Relaxed structures from a DFT study of these cases:
- bulk polar (Pca21) ZrO2; stress-free
- bulk fluorite-type NiSi2; stress-free
- a shorted capacitor of polar (Pca21) ZrO2 (111) between Si-ended NiSi2(111) electrodes; 6 cation planes thick, fluorite-type NiSi2 strained to fit the film, abrupt single-domain model

They can include metastable forms, forms that only their symmetry keeps from distorting, and reference structures, such as a clean host or a free molecule. Many lattices were held, and may come from another functional. Learned potentials proposed many of the starting structures, and made any amorphous part.

A periodic stack of film and electrode (12 Ni, 48 O, 24 Si and 24 Zr atoms), relaxed in r2SCAN+rVV10 with its third lattice vector free:
108
Lattice="-3.5037 6.2559 0 -7.3049 0 0 0.867 1.9308 27.9172" pbc="T T T"
Zr -3.936 0.032 0.002
Zr -9.049 3.296 0.181
O -3.39 1.962 0.553
O -7.029 3.195 0.908
O -9.05 5.37 0.984
O -0.695 0.441 1.586
O -4.662 3.703 1.967
O -6.862 6.23 2.1
O -1.874 3.229 2.308
O -5.528 1.164 2.766
Zr -3.554 2.028 2.802
Zr -7.303 2.137 2.857
Zr -8.705 5.278 3.029
Zr -5.177 5.348 3.072
O -6.974 4.115 3.524
O -1.703 1.207 3.801
O -3.234 5.119 3.878
O -4.106 2.544 4.671
O -8.098 5.884 4.964
O -6.858 2.126 5.072
O -5.362 5.35 5.217
O -1.708 3.314 5.698
Zr -7.036 4.157 5.77
Zr -1.402 1.172 5.926
Zr -3.518 4.241 5.867
Zr -5.182 1.247 6.054
O -3.184 6.249 6.456
O -5.234 3.354 6.792
O -3.205 1.003 6.855
O -7.619 4.68 7.634
O -0.794 1.755 7.896
O -3.059 4.257 8.036
O -5.36 1.223 8.183
O -5.21 5.438 8.669
Zr -3.247 6.294 8.72
Zr -7.014 6.371 8.826
Zr -4.905 3.3 8.909
Zr -1.38 3.371 9.009
O -3.183 2.124 9.428
O -6.717 3.128 9.816
O -8.737 5.479 9.757
O -3.82 6.804 10.596
O -4.323 3.883 10.854
O -6.551 6.382 11.006
O -1.552 3.344 11.134
O -5.212 1.294 11.601
Zr -3.257 2.182 11.693
Zr -7.02 2.241 11.769
Zr -8.399 5.445 11.863
Zr -4.882 5.505 11.982
O -6.697 4.259 12.43
O -1.422 1.373 12.738
O -2.898 5.183 12.733
O -3.946 2.757 13.498
O -6.525 2.232 13.914
O -7.764 6.062 13.856
O -5.085 5.533 14.088
O -1.308 3.433 14.571
Zr -6.76 4.314 14.632
Zr -3.147 4.281 14.68
Zr -0.958 1.249 14.838
Zr -4.99 1.332 15.01
O -2.837 6.248 15.14
O -2.955 1.736 15.632
O -4.943 3.756 15.769
Si -6.74 1.834 17.25
Si -8.34 4.994 17.23
Si -2.976 1.794 17.317
Si -4.801 4.702 17.255
Ni -4.717 6.87 17.981
Ni -2.88 3.899 18.139
Ni -8.364 7.102 18.105
Ni -6.65 3.864 18.222
Si -1.127 2.756 18.878
Si -6.58 5.968 18.879
Si -2.853 5.999 18.887
Si -4.766 2.902 18.951
Si -4.717 6.957 20.31
Si -2.904 3.896 20.434
Si -8.369 7.06 20.43
Si -6.589 3.895 20.468
Ni -1.087 2.778 21.227
Ni -6.547 6.003 21.235
Ni -4.763 2.896 21.335
Ni -2.914 6.001 21.263
Si -8.386 4.917 21.998
Si -2.945 1.825 22.092
Si -6.567 1.806 22.203
Si -4.743 4.979 22.186
Si -1.065 2.821 23.605
Si -6.539 6.002 23.591
Si -2.95 5.975 23.645
Si -4.751 2.905 23.73
Ni -1.095 4.933 24.215
Ni -2.894 1.848 24.352
Ni -6.556 1.786 24.542
Ni -4.796 5.001 24.604
Si -2.87 3.92 25.22
Si -8.175 6.949 25.159
Si -6.715 3.912 25.299
Si -4.66 7.117 25.411
O -7.498 6.695 26.682
O -7.3 3.734 26.896
O -4.806 7.295 27.188
O -2.614 6.165 27.423
O -4.75 3.098 27.461
Zr -9.905 8.166 27.691
Zr -4.313 5.074 27.838
